Relaxed structures from a DFT study of the aqueous equilibrium [Cr(C3H4N2)(H2O)5]³⁺ ⇌ [Cr(C3H4N2)(OH)(H2O)4]²⁺ + H⁺; ligand, in any protonation state: pyrazole

They can include metastable forms and fragments. Learned potentials proposed many of the starting structures.

A dissolved species (3 C, 1 Cr, 14 H, 2 N and 5 O atoms, charge +3, quartet), relaxed in B3LYP-D4 in a continuum of water:
25
pbc="F F F"
Cr -0.279 0.366 0.752
C 1.031 -0.747 -3.023
C 1.238 -1.983 -2.414
C 0.842 -1.806 -1.083
N 0.421 -0.541 -0.899
N 0.544 0.084 -2.087
H 1.193 -0.403 -4.043
H 1.624 -2.889 -2.874
H 0.836 -2.51 -0.255
O 1.578 0.913 1.241
O -0.943 1.315 2.404
O -2.141 -0.171 0.27
O -0.084 -1.322 1.797
O -0.461 2.062 -0.297
H -1.361 0.784 3.106
H 0.497 -1.314 2.578
H -2.877 0.312 0.688
H -1.357 2.418 -0.44
H 1.739 1.205 2.156
H -0.894 -1.806 2.04
H 2.321 0.336 0.988
H 0.283 1.066 -2.177
H -1.49 2.112 2.285
H -2.372 -0.29 -0.668
H 0.112 2.809 -0.045

A dissolved species (3 C, 1 Cr, 14 H, 2 N and 5 O atoms, charge +3, quartet), relaxed in B3LYP-D4 in a continuum of water:
25
pbc="F F F"
Cr 0.261 0.348 -0.765
C -1.063 -0.663 3.033
C -1.062 -1.958 2.518
C -0.626 -1.825 1.195
N -0.379 -0.528 0.926
N -0.65 0.158 2.055
H -1.326 -0.272 4.014
H -1.339 -2.874 3.034
H -0.478 -2.579 0.427
O 2.157 0.101 -0.194
O 0.235 2.113 0.182
O 0.292 -1.407 -1.707
O -1.629 0.605 -1.363
O 0.857 1.276 -2.455
H -2.34 0.648 -0.699
H 1.382 2.092 -2.368
H -0.358 -1.557 -2.418
H 1.094 2.533 0.372
H 2.851 0.18 -0.874
H 2.384 -0.671 0.356
H -0.532 1.17 2.078
H -0.358 2.807 -0.159
H 1.151 -1.741 -2.023
H 1.28 0.739 -3.149
H -1.804 1.306 -2.017

A dissolved species (3 C, 1 Cr, 14 H, 2 N and 5 O atoms, charge +3, quartet), relaxed in B3LYP-D4 in a continuum of water:
25
pbc="F F F"
Cr 0.316 0.283 -0.777
C -1.011 -0.644 3.042
C -1.127 -1.93 2.519
C -0.709 -1.823 1.188
N -0.361 -0.55 0.922
N -0.552 0.148 2.06
H -1.221 -0.24 4.031
H -1.469 -2.824 3.034
H -0.637 -2.581 0.413
O 2.202 -0.076 -0.222
O 0.35 2.054 0.152
O 0.296 -1.487 -1.696
O -1.557 0.587 -1.399
O 1.033 1.137 -2.459
H -1.712 1.289 -2.056
H 0.836 0.706 -3.309
H -0.345 -1.625 -2.417
H 1.214 2.49 0.272
H 2.423 -0.118 0.726
H 2.903 0.443 -0.656
H -0.353 1.148 2.084
H -0.282 2.738 -0.136
H 1.148 -1.859 -1.988
H 0.892 2.092 -2.583
H -2.277 0.64 -0.745

A dissolved species with 12 outer waters (3 C, 1 Cr, 38 H, 2 N and 17 O atoms, charge +3, quartet), relaxed in B3LYP-D4 in a continuum of water:
61
pbc="F F F"
Cr 0.457 -0.639 0.154
C -1.134 -2.335 3.615
C -1.274 -3.471 2.821
C -0.759 -3.104 1.568
N -0.335 -1.832 1.604
N -0.571 -1.384 2.85
H -1.389 -2.139 4.654
H -1.691 -4.431 3.111
H -0.671 -3.683 0.652
O 2.29 -1.08 0.823
O 0.382 0.851 1.475
O 0.614 -2.174 -1.099
O -1.388 -0.304 -0.493
O 1.2 0.607 -1.254
H -1.528 0.321 -1.259
H 0.959 0.373 -2.197
H -0.027 -2.22 -1.862
H 1.215 1.411 1.478
H 2.474 -0.881 1.788
H 3.031 -0.705 0.283
H -0.319 -0.424 3.086
H -0.374 1.505 1.354
H 1.532 -2.322 -1.481
H 0.933 1.563 -1.122
H -2.098 -0.111 0.177
O -3.265 0.381 1.274
H -4.189 0.266 1.002
H -3.198 -0.04 2.147
O -1.863 1.179 -2.643
H -1.958 2.14 -2.573
H -1.059 1.011 -3.184
O 2.425 2.517 1.236
H 1.966 2.941 0.481
H 3.198 2.079 0.845
O 0.506 3.119 -0.744
H 0.348 3.748 -1.464
H -0.333 3.058 -0.232
O -0.945 -2.262 -3.26
H -0.949 -3.081 -3.778
H -1.884 -1.937 -3.23
O 2.772 -0.585 3.373
H 2.422 0.288 3.615
H 2.285 -1.209 3.935
O 0.397 0.058 -3.715
H 0.956 0.148 -4.501
H 0.004 -0.848 -3.736
O -3.39 -1.093 -3.203
H -3.924 -1.329 -2.428
H -3.039 -0.198 -3.007
O -1.779 4.426 3.067
H -0.999 4.443 3.643
H -1.861 5.337 2.742
O -1.541 2.593 1.054
H -2.318 1.998 1.102
H -1.642 3.255 1.782
O 3.055 -2.512 -2.055
H 3.507 -1.669 -1.832
H 3.08 -2.57 -3.023
O 3.891 -0.058 -1.062
H 3.124 0.499 -1.308
H 4.672 0.515 -1.049

A dissolved species (3 C, 1 Cr, 13 H, 2 N and 5 O atoms, charge +2, quartet), relaxed in B3LYP-D4 in a continuum of water:
24
pbc="F F F"
Cr 0.889 -0.385 0.124
C -2.908 1.131 0.766
C -2.85 1.524 -0.57
C -1.593 1.094 -1.021
N -0.938 0.482 -0.023
N -1.749 0.514 1.049
H -3.68 1.247 1.524
H -3.614 2.05 -1.137
H -1.134 1.195 -2.002
O 2.754 -1.242 0.192
O 0.15 -2.236 -0.254
O 1.82 1.398 0.392
O 1.186 -0.115 -1.912
O 0.574 -0.558 1.951
H -1.408 0.103 1.921
H 3.385 -0.848 0.82
H 2.784 -2.203 0.342
H -0.482 -2.574 0.404
H -0.255 -2.382 -1.127
H 1.638 1.836 1.242
H 1.688 2.07 -0.299
H 0.551 -0.517 -2.529
H 2.07 -0.355 -2.24
H 1.122 -1.229 2.387

A dissolved species (3 C, 1 Cr, 13 H, 2 N and 5 O atoms, charge +2, quartet), relaxed in B3LYP-D4 in a continuum of water:
24
pbc="F F F"
Cr -0.817 0.26 -0.351
C 2.873 0.194 1.521
C 2.881 -1.158 1.183
C 1.672 -1.372 0.506
N 0.98 -0.222 0.438
N 1.724 0.712 1.058
H 3.594 0.814 2.05
H 3.657 -1.888 1.4
H 1.266 -2.281 0.068
O 0.04 0.515 -2.171
O -2.621 0.685 -1.211
O -1.114 -1.723 -0.901
O -1.72 -0.218 1.406
O -0.586 2.03 0.183
H 1.353 1.663 1.11
H -0.493 0.996 -2.828
H 0.927 0.916 -2.193
H -3.085 1.477 -0.89
H -3.282 -0.026 -1.272
H -1.818 -2.217 -0.447
H -1.208 -1.916 -1.849
H -2.63 0.112 1.516
H -1.246 0.026 2.22
H -0.347 2.624 -0.546

A dissolved species (3 C, 1 Cr, 13 H, 2 N and 5 O atoms, charge +2, quartet), relaxed in B3LYP-D4 in a continuum of water:
24
pbc="F F F"
Cr -0.906 0.167 -0.128
C 3.12 -0.599 -0.714
C 3.241 -0.327 0.648
C 1.939 -0.034 1.078
N 1.087 -0.124 0.043
N 1.821 -0.467 -1.031
H 3.856 -0.872 -1.467
H 4.149 -0.339 1.245
H 1.572 0.235 2.066
O -2.914 0.529 -0.238
O -0.999 0.722 1.873
O -1.264 -1.73 0.491
O -0.822 -0.266 -1.939
O -0.575 2.135 -0.522
H -3.391 0.122 -0.982
H -3.454 0.385 0.558
H -1.455 0.122 2.488
H -1.311 1.619 2.077
H -2.156 -2.076 0.313
H -0.642 -2.42 0.2
H 1.339 -0.582 -1.925
H -1.169 -1.15 -2.14
H -1.3 2.596 -0.982
H 0.236 2.353 -1.013

A dissolved species (3 C, 1 Cr, 13 H, 2 N and 5 O atoms, charge +2, quartet), relaxed in B3LYP-D4 in a continuum of water:
24
pbc="F F F"
Cr -0.767 0.253 0.406
C 2.087 -0.627 -2.461
C 2.917 -0.902 -1.375
C 2.124 -0.667 -0.242
N 0.897 -0.277 -0.62
N 0.894 -0.259 -1.964
H 2.259 -0.666 -3.534
H 3.953 -1.228 -1.404
H 2.371 -0.757 0.813
O 0.269 0.07 2.193
O -2.457 0.655 1.495
O -1.662 0.544 -1.201
O -1.254 -1.71 0.554
O -0.198 2.204 0.378
H -3.114 1.228 1.064
H -2.172 -1.903 0.813
H -0.837 2.817 -0.026
H 0.139 0.762 2.864
H 0.031 0.019 -2.437
H 0.197 -0.78 2.659
H -1.058 -2.281 -0.209
H -2.342 0.993 2.4
H 0.086 2.612 1.214
H -2.363 -0.101 -1.382

A dissolved species with 12 outer waters (3 C, 1 Cr, 37 H, 2 N and 17 O atoms, charge +2, quartet), relaxed in B3LYP-D4 in a continuum of water:
60
pbc="F F F"
Cr 0.177 0.633 0.028
C 4.247 1.219 -0.595
C 4.24 1.801 0.671
C 2.907 1.711 1.105
N 2.163 1.114 0.164
N 2.989 0.823 -0.853
H 5.045 1.061 -1.317
H 5.084 2.232 1.204
H 2.451 2.042 2.034
O -1.797 0.237 -0.089
O -0.157 1.596 1.809
O 0.543 -0.983 1.132
O 0.561 -0.215 -1.636
O -0.187 2.399 -0.91
H -2.116 -0.408 -0.775
H -2.276 0.014 0.756
H -0.448 1.055 2.589
H -0.742 2.392 1.749
H -0.195 -1.638 1.292
H 1.368 -1.506 0.919
H 2.581 0.36 -1.67
H 0.753 -1.172 -1.573
H -0.789 2.38 -1.716
H 0.606 2.955 -1.152
O -1.484 -3.68 -0.917
H -1.99 -2.963 -1.377
H -1.903 -4.515 -1.175
O -2.658 -1.483 -1.988
H -3.602 -1.441 -2.202
H -2.176 -1.085 -2.76
O -1.052 -0.133 -3.653
H -0.611 -0.427 -4.464
H -0.358 -0.154 -2.91
O -1.521 3.821 1.122
H -2.486 3.735 1.064
H -1.186 3.516 0.252
O -0.152 -2.425 4.139
H 0.81 -2.52 4.063
H -0.505 -2.726 3.274
O -1.73 2.406 -3.046
H -2.671 2.433 -2.813
H -1.572 1.494 -3.402
O 1.068 -3.037 -1.662
H 1.315 -3.458 -2.499
H 0.171 -3.386 -1.433
O 2.646 -2.445 0.463
H 3.392 -1.895 0.178
H 2.213 -2.751 -0.371
O 1.894 3.971 -1.468
H 1.682 4.639 -2.139
H 2.672 3.509 -1.818
O -1.392 -2.731 1.646
H -2.157 -2.127 1.762
H -1.51 -3.176 0.773
O -1.032 0.138 3.904
H -0.64 -0.76 4.069
H -1.113 0.568 4.769
O -3.005 -0.518 2.162
H -3.92 -0.284 2.377
H -2.442 -0.209 2.913
